Relaxed structures from a DFT study of B on Al's site next to interstitial N in AlN (P63mc)

They can include metastable forms and reference structures, such as a clean host or a free molecule. Learned potentials proposed many of the starting structures, and made any amorphous part.

A periodic cell (Al149BN151, charge +1, net moment 2 μB), relaxed in DD-r2SCAN (23.6% exact exchange):
301
Lattice="15.468 0 0 -7.734 13.3956 0 0 0 14.8518" pbc="T T T"
Al -0.001 1.783 0.003
Al 3.092 1.789 -0.001
Al 6.186 1.789 -0.001
Al 9.279 1.783 0.003
Al 12.373 1.779 0.006
Al 1.547 4.467 0.005
Al 4.639 4.468 0.002
Al 7.731 4.467 0.005
Al -3.095 7.146 0.001
Al 3.092 7.147 0.004
Al 6.186 7.147 0.004
Al 1.543 9.824 -0.001
Al 4.639 9.823 0.001
Al 7.736 9.824 -0.001
Al 3.092 12.499 0.001
Al 6.186 12.499 0.001
N -0.003 1.786 1.893
N 3.091 1.792 1.89
N 6.187 1.792 1.89
N 9.281 1.786 1.893
N 12.373 1.783 1.897
N -1.548 4.466 1.892
N 1.544 4.47 1.895
N 4.639 4.47 1.893
N 7.734 4.47 1.895
N 10.826 4.466 1.892
N 3.091 7.148 1.896
N 6.187 7.148 1.896
N -3.095 7.154 1.91
N -0.004 7.154 1.891
N 9.282 7.154 1.891
N -4.656 9.843 1.86
N -1.534 9.843 1.86
N 1.539 9.822 1.896
N 4.639 9.822 1.894
N 7.739 9.822 1.896
N -6.188 12.507 1.887
N -3.095 12.507 1.884
N -0.002 12.507 1.887
N 3.091 12.499 1.892
N 6.187 12.499 1.892
Al -3.095 8.981 2.393
Al 1.547 0.896 2.471
Al 4.639 0.901 2.468
Al 7.731 0.896 2.471
Al 10.825 0.889 2.476
Al 13.921 0.889 2.476
Al 0.001 3.57 2.473
Al 3.093 3.577 2.475
Al 6.185 3.577 2.475
Al 9.277 3.57 2.473
Al 12.373 3.568 2.474
Al -1.535 6.245 2.457
Al 10.813 6.245 2.457
Al 1.545 6.256 2.475
Al 4.639 6.255 2.475
Al 7.733 6.256 2.475
Al -0.011 8.94 2.48
Al 3.089 8.934 2.478
Al 6.189 8.934 2.478
Al 9.289 8.94 2.48
Al -4.643 11.62 2.471
Al -1.547 11.62 2.471
Al 1.543 11.611 2.473
Al 4.639 11.608 2.475
Al 7.735 11.611 2.473
N -3.095 9.012 4.253
N 1.549 0.895 4.363
N 4.639 0.908 4.359
N 7.729 0.895 4.363
N 10.825 0.887 4.367
N 13.921 0.887 4.367
N -0.003 3.572 4.365
N 3.09 3.581 4.367
N 6.188 3.581 4.367
N 9.281 3.572 4.365
N 12.373 3.567 4.371
N -1.561 6.258 4.372
N 1.533 6.259 4.371
N 4.639 6.258 4.367
N 7.745 6.259 4.371
N 10.839 6.258 4.372
N -0.036 8.94 4.392
N 3.082 8.935 4.372
N 6.196 8.935 4.372
N 9.314 8.94 4.392
N -4.638 11.622 4.369
N -1.552 11.622 4.369
N 1.539 11.608 4.366
N 4.639 11.606 4.366
N 7.739 11.608 4.366
Al -3.095 7.236 4.692
Al 0 1.779 4.945
Al 3.091 1.794 4.946
Al 6.187 1.794 4.946
Al 9.278 1.779 4.945
Al 12.373 1.772 4.95
Al -1.551 4.452 4.95
Al 1.543 4.467 4.949
Al 4.639 4.471 4.949
Al 7.735 4.467 4.949
Al 10.829 4.452 4.95
Al 3.09 7.148 4.946
Al 6.188 7.148 4.946
Al -6.186 12.507 4.947
Al -3.095 12.527 4.946
Al -0.003 12.507 4.947
Al 3.09 12.494 4.949
Al 6.188 12.494 4.949
Al -0.01 7.148 4.955
Al 9.289 7.148 4.955
Al -4.604 9.849 4.961
Al -1.586 9.849 4.961
Al 1.53 9.825 4.954
Al 4.639 9.822 4.95
Al 7.748 9.825 4.954
N -3.095 7.832 6.606
N 0.01 1.747 6.837
N 9.268 1.747 6.837
N 3.089 1.795 6.839
N 6.189 1.795 6.839
N 12.373 1.752 6.843
N -1.519 4.376 6.844
N 10.798 4.376 6.844
N 1.541 4.464 6.845
N 4.639 4.472 6.841
N 7.737 4.464 6.845
N 3.091 7.148 6.837
N 6.187 7.148 6.837
N 1.491 9.807 6.846
N 4.639 9.814 6.842
N 7.787 9.807 6.846
N -6.173 12.486 6.839
N -3.095 12.543 6.836
N -0.017 12.486 6.839
N 3.085 12.479 6.841
N 6.193 12.479 6.841
N -0.021 7.127 6.851
N 9.299 7.127 6.851
N -4.473 9.833 6.903
N -1.717 9.833 6.903
N -3.095 6.691 7.144
Al 1.559 0.877 7.426
Al 4.639 0.92 7.427
Al 7.719 0.877 7.426
Al 10.821 0.867 7.426
Al 13.925 0.867 7.426
Al 0.032 3.509 7.431
Al 9.247 3.509 7.431
Al 12.373 3.522 7.437
Al 3.096 3.577 7.427
Al 6.183 3.577 7.427
Al 1.567 6.252 7.428
Al 4.639 6.257 7.425
Al 7.711 6.252 7.428
Al -0.076 8.923 7.434
Al 3.075 8.932 7.423
Al 6.203 8.932 7.423
Al 9.354 8.923 7.434
B -3.095 9.221 7.445
Al -4.613 11.644 7.437
Al -1.577 11.644 7.437
Al 1.531 11.599 7.426
Al 4.639 11.598 7.426
Al 7.747 11.599 7.426
Al -1.36 6.064 7.533
Al 10.639 6.064 7.533
N -3.095 8.949 9.053
N 1.55 0.889 9.316
N 4.639 0.906 9.316
N 7.728 0.889 9.316
N 10.823 0.883 9.317
N 13.923 0.883 9.317
N 0.003 3.558 9.322
N 3.092 3.576 9.317
N 6.186 3.576 9.317
N 9.275 3.558 9.322
N 12.373 3.559 9.326
N 1.547 6.25 9.316
N 7.731 6.25 9.316
N 4.639 6.254 9.315
N -0.015 8.922 9.313
N 3.086 8.93 9.313
N 6.192 8.93 9.313
N 9.293 8.922 9.313
N -4.635 11.623 9.317
N -1.555 11.623 9.317
N 1.539 11.605 9.314
N 4.639 11.604 9.316
N 7.739 11.605 9.314
N -1.514 6.217 9.365
N 10.793 6.217 9.365
Al -3.095 7.151 9.818
Al -4.625 9.826 9.842
Al -1.565 9.826 9.842
Al 0.003 1.771 9.909
Al 3.092 1.791 9.904
Al 6.186 1.791 9.904
Al 9.276 1.771 9.909
Al 12.373 1.765 9.907
Al -1.545 4.425 9.942
Al 10.823 4.425 9.942
Al 1.548 4.462 9.908
Al 4.639 4.468 9.904
Al 7.73 4.462 9.908
Al 0.019 7.147 9.928
Al 3.095 7.146 9.904
Al 6.183 7.146 9.904
Al 9.26 7.147 9.928
Al 1.539 9.822 9.895
Al 4.639 9.819 9.899
Al 7.739 9.822 9.895
Al -6.188 12.502 9.904
Al -3.095 12.521 9.905
Al -0.002 12.502 9.904
Al 3.09 12.492 9.902
Al 6.188 12.492 9.902
N -3.095 7.164 11.729
N -4.623 9.816 11.744
N -1.567 9.816 11.744
N -0.001 1.782 11.797
N 3.091 1.789 11.794
N 6.187 1.789 11.794
N 9.279 1.782 11.797
N 12.373 1.778 11.796
N -1.551 4.455 11.815
N 1.543 4.466 11.796
N 4.639 4.468 11.794
N 7.735 4.466 11.796
N 10.829 4.455 11.815
N 0.003 7.144 11.802
N 3.091 7.144 11.793
N 6.187 7.144 11.793
N 9.275 7.144 11.802
N 1.541 9.822 11.785
N 4.639 9.819 11.79
N 7.737 9.822 11.785
N -6.189 12.501 11.79
N -3.095 12.511 11.787
N -0.001 12.501 11.79
N 3.091 12.497 11.792
N 6.187 12.497 11.792
Al 1.548 0.891 12.379
Al 4.639 0.899 12.378
Al 7.73 0.891 12.379
Al 10.825 0.886 12.381
Al 13.921 0.886 12.381
Al 0.004 3.566 12.389
Al 3.093 3.574 12.38
Al 6.185 3.574 12.38
Al 9.274 3.566 12.389
Al 12.373 3.557 12.396
Al -1.554 6.256 12.361
Al 1.549 6.25 12.386
Al 4.639 6.253 12.38
Al 7.729 6.25 12.386
Al 10.832 6.256 12.361
Al -3.095 8.93 12.369
Al -0.008 8.936 12.36
Al 3.09 8.931 12.377
Al 6.188 8.931 12.377
Al 9.286 8.936 12.36
Al -4.638 11.608 12.355
Al -1.552 11.608 12.355
Al 1.544 11.607 12.376
Al 4.639 11.605 12.377
Al 7.734 11.607 12.376
N -4.641 11.612 14.246
N -1.549 11.612 14.246
N 1.546 0.894 14.268
N 4.639 0.897 14.267
N 7.732 0.894 14.268
N 10.826 0.89 14.271
N 13.92 0.89 14.271
N 0 3.572 14.276
N 3.092 3.576 14.27
N 6.186 3.576 14.27
N 9.278 3.572 14.276
N 12.373 3.567 14.28
N -1.555 6.256 14.261
N 1.544 6.254 14.274
N 4.639 6.255 14.271
N 7.734 6.254 14.274
N 10.833 6.256 14.261
N -3.095 8.931 14.262
N -0.004 8.935 14.251
N 3.09 8.932 14.269
N 6.188 8.932 14.269
N 9.282 8.935 14.251
N 1.544 11.608 14.267
N 4.639 11.607 14.268
N 7.734 11.608 14.267
Al -1.548 4.465 14.848
Al 10.826 4.465 14.848
Al -0.003 7.152 14.843
Al 9.281 7.152 14.843
Al -4.65 9.835 14.83
Al -1.54 9.835 14.83
Al -6.187 12.503 14.845
Al -3.095 12.505 14.839
Al -0.003 12.503 14.845

A periodic cell (Al149BN151, net moment 1 μB), relaxed in DD-r2SCAN (23.6% exact exchange):
301
Lattice="15.468 0 0 -7.734 13.3956 0 0 0 14.8518" pbc="T T T"
Al 6.188 1.783 0.001
Al 9.279 1.787 0.005
Al 12.372 1.788 0.004
Al -1.545 4.465 0.01
Al 1.551 4.462 0.005
Al 4.644 4.463 0
Al 7.736 4.465 0.001
Al 10.828 4.469 0.007
Al 0.005 7.141 0.013
Al 3.098 7.142 0.005
Al 1.547 9.821 0.01
Al 4.641 9.824 -0.001
Al -0.003 12.5 0.007
Al 3.09 12.503 0.004
N -0.008 1.793 1.889
N 3.093 1.786 1.887
N 6.186 1.786 1.893
N 9.275 1.789 1.899
N 12.367 1.793 1.895
N -1.551 4.473 1.903
N 1.547 4.466 1.895
N 4.641 4.465 1.892
N 7.734 4.466 1.893
N 10.825 4.476 1.902
N -3.094 7.147 1.883
N -0.003 7.146 1.907
N 3.093 7.144 1.895
N 6.186 7.144 1.887
N 9.283 7.142 1.878
N -4.648 9.828 1.884
N -1.55 9.822 1.883
N 1.537 9.822 1.903
N 4.631 9.827 1.889
N 7.72 9.829 1.864
N -6.199 12.511 1.864
N -3.091 12.502 1.878
N -0.011 12.498 1.902
N 3.084 12.505 1.895
N 6.176 12.509 1.886
Al 9.257 8.929 2.436
Al -4.651 11.63 2.436
Al 1.54 0.9 2.462
Al 4.638 0.891 2.469
Al 7.73 0.89 2.482
Al 10.822 0.896 2.479
Al 13.914 0.899 2.473
Al -0.004 3.578 2.478
Al 3.094 3.572 2.475
Al 6.187 3.572 2.475
Al 9.281 3.577 2.482
Al 12.37 3.579 2.483
Al -1.555 6.26 2.492
Al 1.546 6.252 2.481
Al 4.64 6.251 2.475
Al 7.734 6.253 2.47
Al 10.834 6.265 2.487
Al -3.092 8.929 2.455
Al -0.012 8.933 2.492
Al 3.086 8.93 2.478
Al 6.177 8.933 2.462
Al -1.555 11.597 2.487
Al 1.539 11.609 2.483
Al 4.631 11.613 2.473
Al 7.724 11.615 2.454
N -3.117 8.943 4.345
N 9.238 8.934 4.318
N -4.665 11.645 4.317
N 7.715 11.62 4.348
N 1.533 0.911 4.352
N 4.636 0.89 4.363
N 7.728 0.884 4.376
N 10.82 0.897 4.37
N 13.909 0.904 4.364
N -0.009 3.587 4.368
N 3.093 3.573 4.366
N 6.188 3.571 4.367
N 9.285 3.582 4.376
N 12.368 3.585 4.374
N -1.564 6.274 4.393
N 1.544 6.252 4.371
N 4.639 6.251 4.366
N 7.734 6.256 4.364
N 10.844 6.283 4.395
N -0.029 8.933 4.393
N 3.076 8.93 4.369
N 6.164 8.932 4.352
N -1.567 11.579 4.395
N 1.532 11.608 4.374
N 4.625 11.614 4.364
Al -4.675 9.843 4.787
Al -0.013 1.8 4.946
Al 3.087 1.787 4.945
Al 6.182 1.784 4.95
Al 7.733 4.47 4.95
Al 6.183 7.149 4.945
Al 9.275 7.162 4.941
Al 4.621 9.827 4.946
Al 7.702 9.835 4.928
Al -6.213 12.525 4.928
Al -3.111 12.498 4.941
Al 6.169 12.513 4.944
Al 9.274 1.79 4.955
Al 12.363 1.797 4.953
Al -1.555 4.481 4.957
Al 1.546 4.466 4.953
Al 4.641 4.465 4.95
Al 10.83 4.489 4.963
Al 0.001 7.143 4.967
Al 3.092 7.144 4.953
Al -3.087 7.202 5.012
Al -1.594 9.789 5.012
Al 1.529 9.822 4.957
Al -0.02 12.488 4.963
Al 3.078 12.506 4.953
N -4.915 9.982 6.634
N -0.023 1.81 6.836
N 3.09 1.783 6.838
N 6.183 1.78 6.84
N 9.27 1.792 6.846
N 12.358 1.805 6.844
N -1.554 4.488 6.847
N 1.552 4.46 6.844
N 4.645 4.462 6.841
N 7.737 4.472 6.84
N 3.101 7.142 6.844
N 6.187 7.149 6.838
N 9.283 7.176 6.834
N 1.523 9.818 6.847
N 4.608 9.831 6.836
N 7.654 9.844 6.818
N -3.12 12.484 6.834
N 3.069 12.507 6.844
N 6.156 12.52 6.835
N -6.246 12.561 6.818
N 10.84 4.523 6.855
N 0.026 7.129 6.856
N -3.021 7.305 6.944
N -1.65 9.68 6.944
N -0.044 12.462 6.855
Al 1.52 0.929 7.425
Al 4.639 0.888 7.422
Al 7.722 0.875 7.425
Al 10.817 0.899 7.428
Al 13.905 0.908 7.424
Al -0.006 3.587 7.429
Al 3.099 3.568 7.427
Al 6.193 3.569 7.425
Al 9.29 3.591 7.425
Al 12.372 3.592 7.434
Al 1.566 6.24 7.437
Al 4.646 6.248 7.427
Al 7.738 6.255 7.422
Al 3.078 8.928 7.429
Al 6.143 8.935 7.425
Al 9.148 8.934 7.43
Al 1.528 11.601 7.434
Al 4.619 11.616 7.424
Al 7.699 11.629 7.415
Al -4.711 11.723 7.429
Al -1.517 6.264 7.458
Al 10.859 6.333 7.451
Al 0.003 8.898 7.458
Al -1.602 11.541 7.451
B -2.833 8.779 7.632
N -4.133 9.528 7.639
N 1.544 0.893 9.315
N 4.647 0.885 9.312
N 7.735 0.886 9.315
N 10.826 0.894 9.319
N 13.917 0.896 9.316
N 0.014 3.558 9.319
N 3.105 3.563 9.317
N 6.195 3.567 9.315
N 9.287 3.575 9.315
N 12.379 3.571 9.323
N -1.493 6.198 9.336
N 1.573 6.236 9.326
N 4.653 6.246 9.317
N 7.743 6.249 9.312
N 10.848 6.263 9.332
N -2.847 8.788 9.273
N 0.072 8.91 9.336
N 3.113 8.925 9.319
N 6.185 8.932 9.315
N 9.246 8.923 9.298
N -4.651 11.641 9.297
N -1.547 11.586 9.332
N 1.55 11.605 9.323
N 4.635 11.611 9.316
N 7.725 11.614 9.306
Al -4.536 9.762 9.65
Al 0.001 1.779 9.905
Al 3.098 1.777 9.898
Al 6.19 1.781 9.9
Al 9.279 1.787 9.9
Al 12.371 1.786 9.905
Al -1.527 4.435 9.916
Al 1.559 4.453 9.907
Al 4.649 4.46 9.901
Al 7.74 4.465 9.9
Al 10.833 4.468 9.902
Al -3.028 7.085 9.922
Al 0.03 7.127 9.919
Al 3.11 7.139 9.907
Al 6.196 7.144 9.898
Al 9.288 7.148 9.901
Al -1.463 9.796 9.922
Al 1.582 9.821 9.916
Al 4.647 9.825 9.905
Al 7.733 9.831 9.904
Al -6.194 12.499 9.904
Al -3.093 12.494 9.901
Al 0 12.496 9.902
Al 3.091 12.505 9.905
Al 6.181 12.506 9.897
N -4.599 9.799 11.678
N 0.003 1.779 11.795
N 3.099 1.78 11.789
N 6.19 1.782 11.792
N 9.281 1.786 11.793
N 12.374 1.785 11.796
N -1.538 4.451 11.805
N 1.554 4.457 11.798
N 4.647 4.461 11.793
N 7.738 4.464 11.792
N 10.832 4.461 11.793
N -3.073 7.123 11.804
N 0.016 7.135 11.807
N 3.104 7.141 11.798
N 6.195 7.143 11.789
N 9.289 7.139 11.786
N -1.518 9.816 11.804
N 1.563 9.822 11.805
N 4.647 9.824 11.795
N 7.741 9.825 11.789
N -6.185 12.495 11.788
N -3.086 12.497 11.786
N 0.006 12.501 11.793
N 3.094 12.503 11.796
N 6.186 12.503 11.788
Al -3.083 8.924 12.347
Al 9.317 8.939 12.324
Al -4.63 11.573 12.324
Al 1.553 0.886 12.372
Al 4.643 0.885 12.373
Al 7.736 0.89 12.379
Al 10.827 0.893 12.38
Al 13.921 0.892 12.377
Al 0.008 3.563 12.386
Al 3.101 3.565 12.377
Al 6.193 3.569 12.376
Al 9.285 3.571 12.379
Al 12.377 3.57 12.384
Al -1.529 6.239 12.389
Al 1.56 6.243 12.386
Al 4.65 6.248 12.377
Al 10.836 6.247 12.373
Al 7.742 6.252 12.373
Al 0.02 8.921 12.389
Al 3.105 8.927 12.386
Al 6.196 8.929 12.372
Al -1.539 11.603 12.373
Al 1.55 11.608 12.384
Al 4.641 11.61 12.377
Al 7.734 11.609 12.369
N 9.291 8.934 14.237
N -4.639 11.599 14.237
N 1.548 0.894 14.262
N 4.642 0.89 14.264
N 7.735 0.89 14.272
N 10.825 0.894 14.272
N 13.918 0.895 14.268
N 0.003 3.571 14.275
N 3.098 3.57 14.268
N 6.191 3.57 14.269
N 9.284 3.572 14.272
N 12.374 3.574 14.276
N -1.538 6.248 14.277
N 1.552 6.248 14.277
N 4.644 6.249 14.268
N 10.832 6.249 14.263
N 7.737 6.251 14.264
N -3.092 8.929 14.252
N 0.007 8.924 14.277
N 3.095 8.928 14.276
N 6.186 8.928 14.262
N -1.543 11.607 14.263
N 1.545 11.608 14.276
N 4.637 11.611 14.268
N 7.728 11.612 14.256
Al 3.096 1.783 14.847
Al -3.09 7.143 14.842
Al 6.19 7.143 14.847
Al 9.287 7.146 14.834
Al -4.636 9.821 14.835
Al -1.544 9.82 14.842
Al 7.737 9.824 14.824
Al -6.186 12.5 14.824
Al -3.092 12.496 14.834
Al 6.183 12.504 14.848
Al -0.001 1.785 14.85

A periodic cell (Al149BN151, charge -1), relaxed in DD-r2SCAN (23.6% exact exchange):
301
Lattice="15.468 0 0 -7.734 13.3956 0 0 0 14.8518" pbc="T T T"
Al -0.001 1.785 0
Al 6.187 1.784 0
Al 9.278 1.787 0.005
Al 12.372 1.789 0.005
Al -1.546 4.467 0.009
Al 1.549 4.463 0.005
Al 4.643 4.464 0.001
Al 7.735 4.467 0
Al 10.827 4.471 0.005
Al 0.002 7.143 0.011
Al 3.097 7.143 0.005
Al 1.545 9.822 0.009
Al 4.64 9.824 0
Al -0.005 12.5 0.005
Al 3.09 12.503 0.005
N -0.007 1.792 1.89
N 3.092 1.786 1.886
N 6.186 1.786 1.892
N 9.276 1.789 1.898
N 12.368 1.792 1.896
N -1.551 4.473 1.902
N 1.546 4.466 1.895
N 4.641 4.465 1.892
N 7.733 4.465 1.892
N 10.826 4.475 1.9
N -3.094 7.148 1.876
N -0.004 7.146 1.904
N 3.093 7.144 1.895
N 6.186 7.145 1.886
N 9.282 7.137 1.864
N -4.649 9.828 1.863
N -1.55 9.822 1.876
N 1.538 9.822 1.902
N 4.631 9.826 1.89
N 7.717 9.832 1.851
N -6.203 12.513 1.851
N -3.087 12.505 1.864
N -0.009 12.499 1.9
N 3.085 12.505 1.896
N 6.178 12.508 1.889
Al 9.256 8.929 2.419
Al -4.651 11.631 2.419
Al 1.54 0.894 2.466
Al 4.638 0.888 2.469
Al 7.729 0.889 2.483
Al 10.823 0.896 2.481
Al 13.916 0.897 2.477
Al -0.004 3.577 2.48
Al 3.093 3.57 2.476
Al 6.188 3.572 2.477
Al 9.281 3.578 2.483
Al 12.37 3.579 2.484
Al -1.558 6.263 2.492
Al 1.544 6.253 2.482
Al 4.641 6.252 2.476
Al 7.737 6.255 2.469
Al 10.833 6.267 2.484
Al -3.098 8.933 2.451
Al -0.015 8.934 2.492
Al 3.087 8.931 2.48
Al 6.183 8.935 2.466
Al -1.558 11.597 2.484
Al 1.538 11.609 2.484
Al 4.634 11.612 2.477
Al 7.731 11.611 2.46
N -3.12 8.946 4.334
N 9.231 8.925 4.281
N -4.661 11.655 4.281
N 1.535 0.906 4.355
N 4.638 0.89 4.361
N 7.729 0.884 4.376
N 10.821 0.896 4.371
N 13.912 0.901 4.367
N -0.008 3.585 4.37
N 3.093 3.573 4.367
N 6.189 3.571 4.368
N 9.286 3.581 4.376
N 12.369 3.583 4.374
N -1.564 6.274 4.389
N 1.544 6.252 4.371
N 4.639 6.251 4.366
N 7.735 6.255 4.361
N 10.843 6.281 4.387
N -0.029 8.934 4.388
N 3.078 8.93 4.37
N 6.169 8.933 4.355
N -1.565 11.58 4.387
N 1.534 11.608 4.374
N 4.629 11.613 4.367
N 7.725 11.615 4.353
Al -4.688 9.85 4.79
Al 3.088 1.783 4.948
Al 6.187 7.15 4.948
Al 9.279 7.171 4.942
Al 7.721 9.825 4.95
Al -3.118 12.49 4.942
Al 6.18 12.506 4.949
Al -0.008 1.795 4.951
Al 6.181 1.781 4.952
Al 9.274 1.789 4.957
Al 12.367 1.796 4.955
Al -1.555 4.483 4.959
Al 1.546 4.466 4.955
Al 4.641 4.464 4.952
Al 7.735 4.473 4.952
Al 10.831 4.494 4.965
Al -0.002 7.145 4.967
Al 3.092 7.144 4.955
Al -3.092 7.209 5.018
Al -1.602 9.789 5.018
Al 1.527 9.821 4.959
Al 4.628 9.825 4.951
Al -6.195 12.512 4.95
Al -0.023 12.485 4.965
Al 3.081 12.504 4.955
N -4.987 10.022 6.562
N -0.016 1.807 6.84
N 3.093 1.786 6.84
N 6.182 1.779 6.841
N 9.271 1.791 6.847
N 12.362 1.802 6.846
N -1.552 4.487 6.847
N 1.553 4.46 6.845
N 4.645 4.462 6.842
N 7.737 4.473 6.841
N 3.101 7.141 6.845
N 6.187 7.145 6.84
N 9.289 7.168 6.83
N 1.525 9.816 6.847
N 4.613 9.827 6.84
N 7.669 9.826 6.836
N -3.111 12.483 6.83
N 3.073 12.505 6.846
N 6.166 12.514 6.838
N -6.222 12.556 6.837
N 10.842 4.521 6.856
N 0.028 7.128 6.855
N -3.022 7.296 6.935
N -1.641 9.685 6.935
N -0.041 12.462 6.856
Al 1.531 0.912 7.429
Al 4.634 0.874 7.422
Al 7.721 0.873 7.424
Al 10.819 0.898 7.428
Al 13.912 0.903 7.424
Al -0.005 3.585 7.429
Al 3.1 3.566 7.427
Al 6.193 3.568 7.425
Al 9.291 3.594 7.424
Al 12.373 3.594 7.432
Al 1.563 6.241 7.436
Al 4.648 6.248 7.427
Al 7.747 6.265 7.422
Al 10.865 6.347 7.448
Al 3.08 8.928 7.429
Al 6.162 8.934 7.429
Al 9.264 8.948 7.432
Al -1.611 11.529 7.448
Al -4.663 11.612 7.433
Al 1.527 11.6 7.432
Al 4.627 11.612 7.424
Al 7.725 11.614 7.414
Al -1.527 6.274 7.452
Al -0.01 8.901 7.452
B -2.904 8.822 7.649
N -4.169 9.555 7.685
N 1.539 0.906 9.321
N 4.647 0.891 9.313
N 7.735 0.887 9.315
N 10.825 0.895 9.319
N 13.915 0.899 9.317
N 0.011 3.562 9.32
N 3.103 3.566 9.318
N 6.194 3.568 9.316
N 9.286 3.574 9.315
N 12.378 3.572 9.323
N -1.497 6.2 9.335
N 1.57 6.238 9.326
N 4.65 6.245 9.318
N 7.739 6.246 9.313
N 10.843 6.263 9.332
N -2.853 8.792 9.284
N 0.069 8.912 9.335
N 3.108 8.925 9.32
N 6.172 8.93 9.321
N 9.219 8.92 9.327
N -1.549 11.59 9.332
N 1.548 11.606 9.323
N 4.632 11.612 9.317
N 7.719 11.618 9.312
N -4.663 11.668 9.328
Al -4.546 9.769 9.599
Al -0.001 1.783 9.904
Al 3.096 1.778 9.897
Al 6.188 1.781 9.898
Al 9.278 1.787 9.899
Al 12.37 1.788 9.903
Al -1.53 4.441 9.913
Al 1.557 4.455 9.906
Al 4.648 4.461 9.9
Al 7.738 4.466 9.898
Al 10.831 4.473 9.898
Al -3.036 7.092 9.915
Al 0.024 7.13 9.914
Al 3.107 7.141 9.906
Al 6.195 7.146 9.897
Al 9.283 7.156 9.899
Al -1.473 9.799 9.915
Al 1.576 9.821 9.913
Al 4.642 9.826 9.904
Al 7.725 9.83 9.9
Al -6.198 12.507 9.9
Al -3.103 12.495 9.9
Al -0.005 12.496 9.898
Al 3.09 12.505 9.903
Al 6.181 12.506 9.895
N -4.604 9.802 11.683
N -0.002 1.784 11.796
N 3.097 1.783 11.79
N 6.19 1.785 11.791
N 9.28 1.787 11.793
N 12.371 1.786 11.796
N -1.54 4.452 11.804
N 1.552 4.459 11.799
N 4.645 4.462 11.793
N 7.736 4.463 11.791
N 10.83 4.46 11.791
N -3.075 7.122 11.801
N 0.015 7.136 11.805
N 3.102 7.142 11.799
N 6.191 7.142 11.789
N 9.285 7.135 11.789
N -1.518 9.818 11.801
N 1.561 9.824 11.804
N 4.641 9.826 11.796
N 7.73 9.829 11.792
N -6.194 12.503 11.792
N -3.084 12.503 11.789
N 0.006 12.503 11.791
N 3.092 12.505 11.796
N 6.179 12.507 11.788
Al -3.09 8.928 12.334
Al 9.314 8.943 12.308
Al -4.635 11.574 12.308
Al 1.549 0.889 12.37
Al 4.642 0.887 12.37
Al 7.735 0.89 12.376
Al 10.825 0.894 12.379
Al 13.919 0.893 12.377
Al 0.005 3.566 12.385
Al 3.099 3.566 12.377
Al 6.192 3.569 12.375
Al 9.283 3.573 12.376
Al 12.375 3.571 12.382
Al -1.533 6.242 12.385
Al 1.557 6.245 12.384
Al 4.648 6.249 12.377
Al 10.834 6.249 12.367
Al 7.74 6.253 12.37
Al 0.015 8.923 12.385
Al 3.102 8.929 12.385
Al 6.192 8.93 12.369
Al -1.542 11.604 12.367
Al 1.548 11.609 12.382
Al 4.639 11.611 12.377
Al 7.729 11.612 12.364
N -3.091 8.928 14.243
N 9.286 8.933 14.228
N -4.641 11.603 14.228
N 1.546 0.899 14.259
N 4.642 0.895 14.261
N 7.734 0.891 14.271
N 10.825 0.894 14.272
N 13.917 0.896 14.269
N 0.001 3.573 14.276
N 3.096 3.572 14.269
N 6.19 3.571 14.268
N 9.282 3.572 14.271
N 12.374 3.574 14.275
N -1.539 6.248 14.274
N 1.551 6.249 14.276
N 4.642 6.249 14.269
N 7.733 6.249 14.261
N 10.832 6.247 14.258
N 0.007 8.925 14.274
N 3.093 8.929 14.276
N 6.181 8.927 14.259
N -1.542 11.608 14.258
N 1.545 11.609 14.275
N 4.636 11.611 14.269
N 7.724 11.615 14.251
Al 3.094 1.784 14.847
Al -3.091 7.146 14.836
Al 6.189 7.145 14.847
Al 9.285 7.147 14.824
Al -4.638 9.822 14.818
Al -1.547 9.82 14.836
Al 7.735 9.825 14.815
Al -6.189 12.501 14.815
Al -3.094 12.497 14.824
Al 6.184 12.504 14.85
